Relaxed structures from a DFT study of C at the coincidence interface of Ir(111) with O-terminated α-quartz SiO2(0001)

They can include metastable forms and reference structures, such as a clean host or a free molecule. Learned potentials proposed many of the starting structures, and made any amorphous part.

A periodic cell (Ir78O48Si20), relaxed in r2SCAN with the first 25 atoms held:
146
Lattice="9.5154 2.3545 0 -6.7967 7.0634 0 0.8996 0.0481 23.8872" pbc="T T T"
Ir -0.681 1.996 0.01
Ir 1.991 2.03 0.013
Ir 4.711 2.02 0.024
Ir 7.373 2.006 0.012
Ir -2.09 4.313 0.049
Ir -0.788 6.667 0.036
Ir 4.712 6.738 0.035
Ir 0.621 4.396 0.058
Si 3.661 5.939 20.969
Si 1.976 1.242 21.064
Si 6.921 3.018 21.11
Si -1.114 5.531 21.125
O 3.867 4.544 21.793
O -5.101 6.904 21.824
O 6.925 4.425 21.892
O 2.847 6.952 21.947
O -1.066 4.178 21.991
O 1.692 2.418 22.22
O -1.355 6.789 22.16
O 6.952 1.861 22.285
Ir 4.201 4.455 23.779
Ir -5.232 6.776 23.821
Ir 6.935 4.45 23.862
Ir -2.529 6.747 23.866
Ir 2.864 6.812 23.873
Ir 3.346 1.249 2.138
Ir 4.695 3.604 2.122
Ir 7.432 3.607 2.12
Ir -4.808 5.966 2.136
Ir 0.632 5.964 2.132
Ir 3.338 5.954 2.15
Ir 1.999 8.314 2.121
Ir 0.639 1.228 2.193
Ir -0.728 3.584 2.196
Ir 2.008 3.602 2.19
Ir -2.1 5.929 2.215
Ir 6.051 5.935 2.176
Ir -0.728 8.302 2.231
Ir -2.088 2.793 4.368
Ir 0.644 2.795 4.401
Ir 3.358 2.796 4.372
Ir 6.077 2.796 4.398
Ir 8.793 2.796 4.377
Ir -0.723 5.147 4.381
Ir 4.71 5.141 4.393
Ir -3.443 5.158 4.393
Ir 2.007 5.153 4.388
Ir -4.808 7.499 4.375
Ir -2.075 7.511 4.413
Ir 0.644 7.502 4.381
Ir 3.355 7.494 4.4
Ir -0.718 2.006 6.614
Ir 2.007 2.008 6.616
Ir 4.712 2.008 6.62
Ir 7.431 2.016 6.628
Ir -2.081 4.346 6.612
Ir 0.637 4.363 6.614
Ir 3.369 4.361 6.622
Ir 6.073 4.366 6.612
Ir -6.156 6.715 6.603
Ir -3.426 6.707 6.62
Ir -0.71 6.724 6.609
Ir 2 6.709 6.615
Ir 4.718 6.716 6.61
Ir 0.637 1.224 8.807
Ir 3.37 1.243 8.835
Ir -0.719 3.58 8.788
Ir -4.791 5.932 8.759
Ir 0.665 5.93 8.836
Ir 2.018 8.248 8.846
Ir -0.688 8.264 8.834
Ir 1.989 3.58 8.868
Ir 4.726 3.572 8.857
Ir 7.429 3.56 8.878
Ir 3.381 5.896 8.887
Ir 6.11 5.924 8.866
Ir -2.069 5.951 8.855
Ir 2.018 0.477 10.932
Ir 8.851 2.738 10.945
Ir 6.1 2.721 11.026
Ir -2.012 2.802 11.033
Ir 0.607 2.817 11.009
Ir 3.334 2.83 10.987
Ir 2.006 5.141 11.034
Ir 4.834 5.136 11.032
Ir -3.42 5.224 10.988
Ir -0.741 5.159 10.963
Ir -2.05 7.509 11.046
Ir 0.697 7.47 11.024
Ir 3.454 7.502 10.975
O -4.699 5.41 12.671
O 5.286 1.421 12.768
O 9.399 2.53 12.824
O -0.715 2.737 12.775
O 3.219 2.957 12.93
O 1.977 5.157 12.983
O 5.414 5.237 12.953
O 0.784 7.456 12.982
Si -0.467 1.434 13.776
Si 4.272 2.158 13.837
Si 0.979 6.1 13.843
Si 5.304 6.632 13.78
O -0.415 5.327 14.162
O -2.904 4.891 14.504
O 0.808 1.736 14.701
O 7.771 3.409 14.665
O 3.412 1.138 14.755
O 5.178 3.047 14.822
O 4.21 6.414 14.904
Si -1.527 5.12 15.322
O 1.629 6.425 15.286
Si 2.038 1.216 15.602
Si 6.557 3.027 15.652
Si 3.063 6.124 15.96
O -1.313 3.787 16.233
O -4.985 6.789 16.175
O -1.457 6.383 16.344
O 6.723 1.582 16.352
O 3.139 4.598 16.457
O 6.502 4.166 16.791
O 2.106 2.221 16.858
O 3.278 7.109 17.211
Si -0.679 7.463 17.283
Si -2.141 3.023 17.403
Si 3.872 8.562 17.531
Si 2.534 3.597 17.567
O 9.468 2.486 17.954
O 6.325 6.371 18.109
O 0.558 6.816 18.11
O 1.261 4.31 18.273
O -1.773 8.062 18.323
O -1.116 2.466 18.516
O 3.663 3.247 18.653
O -4.565 6.112 18.741
Si -0.366 1.184 19.13
Si 1.218 5.71 19.095
Si 4.448 2.061 19.402
Si -3.617 4.946 19.358
O 2.733 5.92 19.628
O 1 1.634 19.845
O -2.284 5.562 20.017
O 5.662 2.768 20.171
O 8.242 2.799 20.229
O 0.307 5.676 20.414
O 3.484 1.345 20.49
O 5.113 6.479 20.5

A periodic cell (CIr77O48Si20), relaxed in r2SCAN with the first 25 atoms held:
146
Lattice="9.5154 2.3545 0 -6.7967 7.0634 0 0.8996 0.0481 23.8872" pbc="T T T"
Ir -0.681 1.996 0.01
Ir 1.991 2.03 0.013
Ir 4.711 2.02 0.024
Ir 7.373 2.006 0.012
Ir -2.09 4.313 0.049
Ir -0.788 6.667 0.036
Ir 4.712 6.738 0.035
Ir 0.621 4.396 0.058
Si 3.661 5.939 20.969
Si 1.976 1.242 21.064
Si 6.921 3.018 21.11
Si -1.114 5.531 21.125
O 3.867 4.544 21.793
O -5.101 6.904 21.824
O 6.925 4.425 21.892
O 2.847 6.952 21.947
O -1.066 4.178 21.991
O 1.692 2.418 22.22
O -1.355 6.789 22.16
O 6.952 1.861 22.285
Ir 4.201 4.455 23.779
Ir -5.232 6.776 23.821
Ir 6.935 4.45 23.862
Ir -2.529 6.747 23.866
Ir 2.864 6.812 23.873
Ir 3.328 1.262 2.143
Ir 4.682 3.621 2.122
Ir 7.414 3.616 2.119
Ir -4.821 5.979 2.139
Ir 0.618 5.978 2.126
Ir 1.982 8.329 2.119
Ir 0.62 1.24 2.194
Ir -0.742 3.598 2.203
Ir 1.999 3.617 2.182
Ir -2.12 5.941 2.214
Ir 3.323 5.971 2.157
Ir 6.033 5.952 2.178
Ir -0.749 8.314 2.229
Ir 1.954 0.477 4.389
Ir -2.121 2.822 4.37
Ir 0.61 2.825 4.397
Ir 3.323 2.821 4.37
Ir 6.038 2.824 4.392
Ir 8.761 2.83 4.373
Ir -3.48 5.191 4.417
Ir -0.755 5.173 4.376
Ir 1.971 5.183 4.383
Ir 4.672 5.174 4.394
Ir -2.105 7.534 4.42
Ir 0.609 7.53 4.375
Ir 3.32 7.532 4.396
Ir -0.769 2.051 6.628
Ir 1.954 2.056 6.635
Ir 4.666 2.063 6.612
Ir 7.386 2.056 6.618
Ir -2.12 4.402 6.62
Ir 0.595 4.414 6.603
Ir 3.311 4.406 6.616
Ir 6.018 4.406 6.602
Ir 1.949 6.75 6.61
Ir -6.21 6.751 6.598
Ir -3.485 6.77 6.634
Ir -0.761 6.776 6.606
Ir 4.675 6.755 6.623
Ir 0.582 1.284 8.796
Ir -0.769 3.638 8.826
Ir 4.612 3.625 8.836
Ir 7.399 3.617 8.826
Ir -4.87 5.996 8.773
Ir -2.161 6.007 8.83
Ir 0.598 5.958 8.823
Ir 6.045 5.987 8.803
Ir 1.942 8.271 8.842
Ir 3.274 1.286 8.915
Ir 1.921 3.635 8.862
Ir 3.281 5.929 8.897
Ir -0.792 8.309 8.86
Ir 6.034 2.82 10.943
Ir 8.726 2.8 10.945
Ir -0.864 5.241 10.927
Ir 3.342 7.531 10.933
Ir 1.852 0.525 10.994
Ir -2.146 2.906 11.013
Ir 4.764 5.191 10.952
Ir -3.536 5.274 10.957
Ir 0.597 7.502 10.973
Ir 3.305 2.943 11.121
Ir 0.498 2.981 11.137
Ir -2.122 7.56 11.059
C 1.845 4.056 11.942
O 0.355 0.215 12.648
O 6.004 5.227 12.747
O 4.885 7.595 12.735
O 1.954 4.896 12.859
O 0.867 7.321 12.923
O -0.51 2.684 12.972
O -2.076 7.571 13.033
O 3.639 2.933 13.088
Si 5.557 6.48 13.731
Si -0.034 1.361 13.774
Si 1.038 6.013 13.798
Si 4.521 1.865 13.9
O -0.274 5.226 14.24
O 5.913 2.613 14.27
O 1.328 1.702 14.546
O -2.8 4.862 14.576
O 8.411 3.095 14.809
O 4.494 5.858 14.755
O 1.948 6.33 15.063
O 3.803 1.468 15.307
Si -1.421 5.091 15.379
Si 6.954 2.848 15.472
Si 2.272 1.241 15.757
Si 3.303 5.885 15.823
O -4.828 6.771 16.157
O -1.189 3.789 16.305
O -1.35 6.385 16.349
O 6.616 4.144 16.393
O 3.085 4.416 16.428
O 0.099 8.612 16.422
O 1.92 2.141 17.046
O 3.572 6.937 16.998
Si 7.44 5.214 17.295
Si -0.603 7.466 17.313
Si 4.035 8.405 17.453
Si 2.473 3.532 17.637
O 2.778 9.23 18.024
O 0.627 6.802 18.124
O 6.386 6.071 18.165
O -1.06 2.149 18.307
O -1.71 8.06 18.339
O 1.248 4.292 18.361
O -4.384 5.949 18.629
O 3.666 3.218 18.661
Si 9.2 3.321 19.086
Si 1.237 5.713 19.141
Si -3.529 4.773 19.329
Si 4.464 2.044 19.412
O 2.769 5.939 19.607
O 0.996 1.541 19.824
O -2.207 5.451 19.95
O 8.227 2.728 20.219
O 5.651 2.787 20.183
O 3.488 1.322 20.485
O 0.336 5.725 20.465
O 5.135 6.447 20.513

A periodic cell (CIr77O48Si20), relaxed in r2SCAN with the first 25 atoms held:
146
Lattice="9.5154 2.3545 0 -6.7967 7.0634 0 0.8996 0.0481 23.8872" pbc="T T T"
Ir -0.681 1.996 0.01
Ir 1.991 2.03 0.013
Ir 4.711 2.02 0.024
Ir 7.373 2.006 0.012
Ir -2.09 4.313 0.049
Ir -0.788 6.667 0.036
Ir 4.712 6.738 0.035
Ir 0.621 4.396 0.058
Si 3.661 5.939 20.969
Si 1.976 1.242 21.064
Si 6.921 3.018 21.11
Si -1.114 5.531 21.125
O 3.867 4.544 21.793
O -5.101 6.904 21.824
O 6.925 4.425 21.892
O 2.847 6.952 21.947
O -1.066 4.178 21.991
O 1.692 2.418 22.22
O -1.355 6.789 22.16
O 6.952 1.861 22.285
Ir 4.201 4.455 23.779
Ir -5.232 6.776 23.821
Ir 6.935 4.45 23.862
Ir -2.529 6.747 23.866
Ir 2.864 6.812 23.873
Ir 3.337 1.259 2.138
Ir 4.685 3.611 2.12
Ir 7.422 3.612 2.121
Ir -4.818 5.972 2.137
Ir 0.627 5.971 2.129
Ir 1.989 8.32 2.118
Ir 0.627 1.236 2.192
Ir -0.734 3.596 2.204
Ir 1.996 3.608 2.187
Ir -2.109 5.933 2.211
Ir 6.037 5.943 2.174
Ir 3.322 5.959 2.152
Ir -0.738 8.309 2.231
Ir -2.109 2.808 4.361
Ir 0.619 2.806 4.407
Ir 3.337 2.805 4.378
Ir 6.048 2.81 4.397
Ir 8.775 2.811 4.367
Ir -3.462 5.173 4.389
Ir -0.745 5.167 4.384
Ir 1.99 5.163 4.403
Ir 4.695 5.157 4.39
Ir -4.827 7.51 4.378
Ir -2.103 7.524 4.408
Ir 0.622 7.52 4.379
Ir 3.342 7.507 4.399
Ir -0.736 2.028 6.612
Ir 1.983 2.031 6.615
Ir 4.696 2.031 6.629
Ir 7.406 2.035 6.608
Ir -2.106 4.367 6.619
Ir 0.612 4.383 6.604
Ir 3.332 4.385 6.604
Ir 6.055 4.377 6.618
Ir -6.189 6.736 6.607
Ir -3.452 6.73 6.621
Ir -0.732 6.732 6.591
Ir 1.96 6.732 6.618
Ir 4.694 6.733 6.61
Ir 0.634 1.271 8.773
Ir -0.783 3.585 8.817
Ir 4.654 3.598 8.84
Ir 0.616 5.914 8.824
Ir 6.066 5.945 8.835
Ir -4.831 5.961 8.768
Ir -2.113 5.97 8.841
Ir 2.006 8.26 8.812
Ir 3.319 1.257 8.894
Ir 1.958 3.597 8.881
Ir 7.367 3.633 8.856
Ir 3.332 5.923 8.873
Ir -0.823 8.291 8.862
C 7.274 2.058 10.135
Ir 1.927 0.516 10.983
Ir 3.322 2.828 11.007
Ir 8.838 2.809 11.016
Ir 0.549 2.865 10.987
Ir -0.789 5.194 10.955
Ir 2.012 5.171 11.02
Ir 4.758 5.153 10.954
Ir -3.482 5.251 10.972
Ir 3.409 7.483 10.992
Ir 0.574 7.444 11.129
Ir -2.162 7.52 11.055
Ir -2.076 2.901 11.303
O 0.41 0.325 12.725
O 4.876 7.57 12.722
O -0.604 2.758 12.841
O 5.937 5.163 12.753
O 3.413 2.872 12.934
O 1.999 5.143 12.969
O -2.099 7.643 13
O 0.688 7.456 13.083
Si 5.508 6.451 13.744
Si -0.181 1.448 13.77
Si 4.343 1.916 13.85
Si 1.045 6.088 13.873
O 5.623 2.761 14.341
O -0.285 5.268 14.296
O 8.16 3.161 14.647
O -2.821 4.811 14.563
O 1.029 1.898 14.707
O 4.412 5.861 14.738
O 3.567 1.45 15.191
O 1.867 6.452 15.216
Si 6.776 2.883 15.446
Si -1.448 5.089 15.391
Si 2.081 1.291 15.766
Si 3.243 5.895 15.843
O -5.015 6.804 16.108
O -1.228 3.772 16.305
O -0.001 8.604 16.338
O 6.548 4.146 16.439
O 3.032 4.403 16.408
O -1.442 6.37 16.389
O 3.638 6.883 17.044
O 1.906 2.128 17.128
Si 7.423 5.197 17.311
Si -0.654 7.474 17.294
Si 4.016 8.386 17.451
Si 2.449 3.551 17.654
O 0.59 6.84 18.119
O 2.756 9.159 18.084
O 6.403 6.053 18.213
O -1.051 2.105 18.276
O -1.741 8.105 18.318
O 1.222 4.329 18.357
O -4.335 5.977 18.568
O 3.647 3.267 18.685
Si 9.199 3.299 19.094
Si 1.22 5.751 19.134
Si -3.528 4.796 19.324
Si 4.449 2.075 19.409
O 2.753 5.958 19.613
O 0.991 1.535 19.827
O -2.214 5.474 19.959
O 8.231 2.727 20.237
O 5.652 2.796 20.18
O 3.486 1.34 20.485
O 0.33 5.746 20.465
O 5.117 6.487 20.506

A periodic cell (CIr78O48Si20), relaxed in r2SCAN with the first 25 atoms held:
147
Lattice="9.5154 2.3545 0 -6.7967 7.0634 0 0.8996 0.0481 23.8872" pbc="T T T"
Ir -0.681 1.996 0.01
Ir 1.991 2.03 0.013
Ir 4.711 2.02 0.024
Ir 7.373 2.006 0.012
Ir -2.09 4.313 0.049
Ir -0.788 6.667 0.036
Ir 4.712 6.738 0.035
Ir 0.621 4.396 0.058
Si 3.661 5.939 20.969
Si 1.976 1.242 21.064
Si 6.921 3.018 21.11
Si -1.114 5.531 21.125
O 3.867 4.544 21.793
O -5.101 6.904 21.824
O 6.925 4.425 21.892
O 2.847 6.952 21.947
O -1.066 4.178 21.991
O 1.692 2.418 22.22
O -1.355 6.789 22.16
O 6.952 1.861 22.285
Ir 4.201 4.455 23.779
Ir -5.232 6.776 23.821
Ir 6.935 4.45 23.862
Ir -2.529 6.747 23.866
Ir 2.864 6.812 23.873
Ir 3.333 1.261 2.138
Ir 4.686 3.613 2.117
Ir 7.417 3.613 2.113
Ir -4.817 5.972 2.137
Ir 0.621 5.972 2.122
Ir 3.325 5.963 2.144
Ir 1.986 8.326 2.111
Ir 0.623 1.236 2.19
Ir -0.74 3.593 2.201
Ir 2.001 3.613 2.182
Ir -2.111 5.937 2.209
Ir 6.039 5.944 2.176
Ir -0.743 8.309 2.226
Ir 1.963 0.454 4.37
Ir -2.11 2.81 4.362
Ir 0.62 2.815 4.394
Ir 3.329 2.815 4.372
Ir 6.044 2.807 4.392
Ir 8.767 2.814 4.36
Ir -3.47 5.178 4.386
Ir -0.75 5.164 4.379
Ir 1.978 5.173 4.371
Ir 4.681 5.162 4.382
Ir -2.104 7.526 4.407
Ir 0.617 7.518 4.367
Ir 3.326 7.514 4.387
Ir -0.761 2.043 6.601
Ir 1.966 2.038 6.615
Ir 4.68 2.042 6.605
Ir 7.397 2.037 6.599
Ir -2.112 4.387 6.61
Ir 0.607 4.393 6.604
Ir 3.32 4.379 6.603
Ir 6.033 4.391 6.592
Ir -6.197 6.741 6.586
Ir -3.468 6.743 6.616
Ir 1.96 6.732 6.59
Ir 4.681 6.742 6.607
Ir -0.747 6.756 6.607
Ir 0.605 1.246 8.761
Ir 3.327 1.267 8.848
Ir -0.764 3.601 8.824
Ir 4.644 3.604 8.827
Ir 7.385 3.617 8.773
Ir 3.31 5.929 8.849
Ir -4.863 5.974 8.754
Ir -2.109 5.992 8.819
Ir 0.622 5.974 8.832
Ir 6.031 5.984 8.781
Ir 1.936 8.336 8.827
Ir 1.942 3.599 8.891
Ir -0.756 8.302 8.861
Ir 6.051 2.84 10.934
Ir 8.72 2.868 10.937
Ir -3.463 5.222 10.908
Ir -0.773 5.17 10.95
Ir 1.924 0.437 11
Ir 0.576 2.784 10.998
Ir 3.324 2.829 11.028
Ir -2.181 2.897 10.969
Ir 1.964 5.184 11.02
Ir 4.722 5.218 10.995
Ir -2.099 7.555 11.045
Ir 3.319 7.559 10.972
Ir 0.615 7.546 11.055
C -5.345 6.192 12.575
O -0.445 1.665 12.66
O 6.013 5.328 12.804
O 3.47 2.896 12.979
O 1.908 5.126 12.965
O -4.165 5.526 12.958
O 0.664 7.476 13.039
O -2.1 7.623 13.02
O 3.431 8.823 13.643
Si 4.434 1.931 13.85
Si 0.973 6.107 13.846
Si 5.604 6.474 13.884
Si 0.022 0.879 13.995
O 5.784 2.747 14.27
O -0.36 5.273 14.282
O 4.281 6.025 14.636
O 1.164 1.754 14.688
O -2.81 4.669 14.888
O 8.328 2.894 14.96
O 1.754 6.452 15.226
O 3.725 1.539 15.259
Si 6.811 2.864 15.511
Si -1.367 5.045 15.516
Si 2.238 1.321 15.818
Si 3.18 5.988 15.815
O -4.795 6.844 16.232
O -1.037 3.748 16.425
O 6.6 4.225 16.371
O 3.087 4.494 16.414
O 6.653 1.598 16.468
O -1.395 6.333 16.486
O 3.591 6.986 16.997
O 1.943 2.222 17.108
Si -2.064 2.873 17.33
Si -0.697 7.479 17.394
Si 4.037 8.442 17.489
Si 2.486 3.635 17.648
O 2.757 9.257 18.025
O 6.388 6.135 18.138
O 0.588 6.921 18.204
O 1.244 4.396 18.338
O -1.16 2.115 18.406
O -1.83 8.057 18.39
O 3.666 3.314 18.692
O -4.417 5.975 18.693
Si 9.183 3.309 19.125
Si 1.229 5.79 19.159
Si -3.534 4.788 19.34
Si 4.432 2.107 19.433
O 2.769 5.995 19.608
O 0.994 1.543 19.825
O -2.206 5.462 19.953
O 5.675 2.811 20.15
O 8.256 2.684 20.276
O 3.488 1.388 20.525
O 0.345 5.73 20.49
O 5.145 6.426 20.514

A slab (CIr78O48Si20), relaxed in r2SCAN with the first 25 atoms held:
147
Lattice="9.5154 2.3545 0 -6.7967 7.0634 0 0 0 35.48" pbc="T T F"
Si 3.661 5.939 15.06
Si 1.976 1.242 15.155
Si 6.921 3.018 15.202
Si -1.114 5.531 15.216
O 3.867 4.544 15.885
O -5.101 6.904 15.916
O 6.925 4.425 15.984
O 2.847 6.952 16.038
O -1.066 4.178 16.082
O 1.692 2.418 16.311
O -1.355 6.789 16.251
O 6.952 1.861 16.377
Ir 4.201 4.455 17.87
Ir -5.232 6.776 17.913
Ir 0.219 2.044 17.989
Ir 2.89 2.078 17.992
Ir 5.61 2.068 18.002
Ir 8.272 2.054 17.991
Ir -3.903 4.432 18.013
Ir -1.19 4.361 18.028
Ir 1.52 4.444 18.036
Ir 6.935 4.45 17.953
Ir -2.529 6.747 17.958
Ir 0.112 6.715 18.015
Ir 2.864 6.812 17.964
C 6.498 5.066 5.651
O -0.452 0.885 6.427
O 0.832 6.44 6.401
O 3.847 2.728 6.579
O -3.181 3.367 6.562
O -4.985 5.519 6.702
O 0.183 7.59 7.333
O 3.375 3.883 7.597
Si 0.03 0.638 7.846
O -5.63 6.179 7.971
Si 0.754 6.225 8.001
Si 4.349 2.686 8.12
Si -4.334 5.082 8.142
O 5.867 2.998 8.493
O 1.126 1.604 8.579
O -0.287 5.196 8.649
O -2.878 5.514 8.601
O 2.047 6.266 8.926
O 4.681 6.16 8.955
O 8.477 2.66 9.056
O 3.715 1.621 9.161
Si 6.977 2.676 9.634
Si -1.601 5.139 9.569
Si 2.206 1.381 9.735
Si 3.327 6.027 9.855
O -1.737 3.653 10.157
O -0.159 8.286 10.246
O -4.702 6.938 10.349
O 3.303 4.574 10.536
O 6.748 3.751 10.838
O -1.495 6.152 10.819
O 1.919 2.387 10.956
O 3.395 7.171 10.979
Si -2.186 2.778 11.441
Si -0.725 7.42 11.477
Si -5.503 6.189 11.552
Si 2.516 3.698 11.661
O 0.064 0.015 12.072
O -3.257 3.622 12.312
O 1.262 4.513 12.267
O 0.573 7.005 12.35
O -0.964 2.414 12.431
O -1.81 8.184 12.388
O -4.452 5.913 12.741
O 3.567 3.291 12.803
Si -0.319 1.135 13.168
Si 1.235 5.821 13.227
Si -3.557 4.758 13.44
Si 4.413 2.123 13.519
O 2.778 5.994 13.688
O 1.016 1.613 13.921
O -2.21 5.439 14.024
O 8.204 2.83 14.248
O 5.634 2.811 14.282
O 0.343 5.682 14.549
O 3.487 1.336 14.585
O 5.14 6.466 14.662
Ir -1.187 1.298 20.098
Ir 4.238 1.306 20.116
Ir 5.588 3.658 20.107
Ir -3.914 6.014 20.117
Ir 1.524 6.014 20.111
Ir 4.231 6.008 20.134
Ir 2.893 8.372 20.095
Ir 1.532 1.28 20.176
Ir -2.566 3.63 20.155
Ir 0.166 3.638 20.183
Ir 2.902 3.655 20.164
Ir -1.207 5.981 20.19
Ir 0.158 8.353 20.215
Ir 0.164 0.497 22.355
Ir -1.202 2.848 22.352
Ir 6.96 2.849 22.383
Ir 1.529 2.85 22.383
Ir 4.241 2.851 22.355
Ir -2.561 5.213 22.375
Ir 0.16 5.203 22.366
Ir 2.889 5.21 22.365
Ir 5.596 5.201 22.375
Ir -3.919 7.553 22.36
Ir -1.192 7.563 22.394
Ir 1.527 7.557 22.357
Ir 4.241 7.554 22.382
Ir 0.165 2.066 24.597
Ir 2.884 2.067 24.604
Ir 5.6 2.068 24.607
Ir 8.32 2.072 24.6
Ir -3.917 4.42 24.602
Ir -1.197 4.418 24.601
Ir 1.523 4.42 24.598
Ir 4.242 4.42 24.601
Ir 6.961 4.421 24.597
Ir -5.275 6.774 24.594
Ir -2.558 6.774 24.601
Ir 0.166 6.776 24.6
Ir 2.883 6.776 24.595
Ir -1.197 1.285 26.803
Ir 1.524 1.283 26.811
Ir 4.242 1.281 26.801
Ir -2.557 3.641 26.805
Ir 0.164 3.636 26.804
Ir 2.882 3.638 26.813
Ir 5.599 3.639 26.807
Ir -3.918 5.99 26.812
Ir -1.192 5.992 26.807
Ir 1.525 5.995 26.795
Ir 4.24 5.991 26.821
Ir 0.165 8.347 26.823
Ir 2.882 8.349 26.8
Ir 0.164 0.5 28.976
Ir -1.195 2.849 28.975
Ir 1.524 2.858 28.983
Ir 4.244 2.851 28.976
Ir 6.959 2.858 28.981
Ir -2.553 5.214 28.978
Ir 0.166 5.204 28.975
Ir 2.878 5.207 28.98
Ir 5.609 5.208 28.98
Ir -3.912 7.563 28.978
Ir -1.196 7.557 28.98
Ir 1.529 7.563 28.977
Ir 4.239 7.56 28.982

A slab (CIr78O48Si20), relaxed in r2SCAN with the first 25 atoms held:
147
Lattice="9.5154 2.3545 0 -6.7967 7.0634 0 0 0 35.48" pbc="T T F"
Si 3.661 5.939 15.06
Si 1.976 1.242 15.155
Si 6.921 3.018 15.202
Si -1.114 5.531 15.216
O 3.867 4.544 15.885
O -5.101 6.904 15.916
O 6.925 4.425 15.984
O 2.847 6.952 16.038
O -1.066 4.178 16.082
O 1.692 2.418 16.311
O -1.355 6.789 16.251
O 6.952 1.861 16.377
Ir 4.201 4.455 17.87
Ir -5.232 6.776 17.913
Ir 0.219 2.044 17.989
Ir 2.89 2.078 17.992
Ir 5.61 2.068 18.002
Ir 8.272 2.054 17.991
Ir -3.903 4.432 18.013
Ir -1.19 4.361 18.028
Ir 1.52 4.444 18.036
Ir 6.935 4.45 17.953
Ir -2.529 6.747 17.958
Ir 0.112 6.715 18.015
Ir 2.864 6.812 17.964
O -1.04 1.635 6.501
O 3.728 2.916 6.501
O -4.231 4.865 6.528
O 0.679 6.345 6.51
O -1.401 2.831 7.515
O -4.854 6.011 7.462
O 0.124 7.462 7.527
O 3.144 3.934 7.604
Si -0.588 1.527 8.052
Si 4.141 2.728 8.055
Si -3.88 4.88 8.109
Si 0.961 6.187 8.095
O 0.941 1.609 8.491
O 5.606 3.061 8.58
O -2.447 5.327 8.647
O 2.395 6.426 8.743
O 3.525 1.546 8.962
O 0.173 5.121 9.008
O 8.184 2.909 9.092
O 4.988 6.156 9.125
Si 2.059 1.341 9.617
Si 6.704 2.781 9.726
Si -1.277 5.021 9.712
Si 3.526 6.044 9.822
O -4.831 6.917 10.246
O -1.458 3.533 10.308
O -0.257 8.361 10.317
O 3.298 4.565 10.438
O 1.864 2.393 10.828
O 6.531 3.852 10.933
O -1.367 6.074 10.934
O 3.449 7.107 11.033
Si -2.211 2.787 11.531
Si -5.529 6.186 11.522
Si -0.685 7.406 11.543
Si 2.509 3.679 11.555
O -6.775 7.064 12.049
O 1.282 4.502 12.217
O -3.248 3.761 12.28
O 0.668 7.041 12.354
O -1.778 8.106 12.487
O -1.098 2.329 12.597
O 3.567 3.22 12.681
O -4.462 6.012 12.727
Si -0.342 1.057 13.213
Si 1.255 5.794 13.2
Si -3.583 4.847 13.437
Si 4.417 2.133 13.512
O 2.785 5.937 13.696
O 1.009 1.568 13.916
O -2.246 5.497 14.062
O 8.233 2.718 14.318
O 5.637 2.867 14.254
O 0.323 5.649 14.5
O 3.489 1.397 14.612
O 5.12 6.504 14.638
Ir -1.186 1.297 20.097
Ir 4.239 1.308 20.118
Ir 5.586 3.657 20.108
Ir -3.914 6.014 20.117
Ir 1.525 6.015 20.11
Ir 4.233 6.006 20.135
Ir 2.893 8.372 20.094
Ir 1.534 1.282 20.177
Ir -2.565 3.629 20.155
Ir 0.167 3.638 20.182
Ir 2.903 3.655 20.165
Ir -1.208 5.981 20.189
Ir 0.157 8.353 20.216
Ir 0.165 0.496 22.353
Ir -1.201 2.848 22.351
Ir 1.529 2.85 22.384
Ir 4.241 2.85 22.362
Ir 6.965 2.848 22.382
Ir -2.56 5.212 22.373
Ir 0.161 5.203 22.365
Ir 2.889 5.214 22.364
Ir 5.598 5.2 22.376
Ir -3.921 7.547 22.36
Ir -1.191 7.561 22.395
Ir 1.528 7.557 22.355
Ir 4.24 7.553 22.381
Ir 0.164 2.067 24.595
Ir 2.886 2.071 24.606
Ir 5.598 2.067 24.609
Ir 8.316 2.074 24.597
Ir -3.914 4.419 24.6
Ir -1.196 4.418 24.605
Ir 1.522 4.414 24.595
Ir 4.246 4.416 24.604
Ir 6.958 4.425 24.594
Ir -5.268 6.777 24.591
Ir -2.551 6.776 24.599
Ir 0.167 6.773 24.597
Ir 2.884 6.768 24.592
Ir -1.193 1.271 26.807
Ir 1.519 1.265 26.817
Ir 4.246 1.276 26.796
Ir -2.559 3.646 26.802
Ir 0.163 3.628 26.801
Ir 2.879 3.637 26.807
Ir 5.603 3.643 26.8
Ir -3.93 5.994 26.814
Ir -1.183 5.992 26.804
Ir 1.537 6.005 26.798
Ir 4.231 6.005 26.828
Ir 0.186 8.348 26.828
Ir 2.884 8.348 26.766
Ir 0.157 0.583 29.047
Ir -1.205 2.857 28.98
Ir 1.522 2.864 28.987
Ir 4.244 2.85 28.971
Ir 6.909 2.883 28.97
Ir 2.883 5.147 28.969
Ir -2.539 5.218 28.982
Ir 0.168 5.191 28.98
Ir 5.617 5.206 28.985
Ir 1.458 7.512 29.047
Ir -3.864 7.593 28.967
Ir -1.2 7.552 28.985
Ir 4.321 7.528 29.051
C 2.884 8.346 30.044
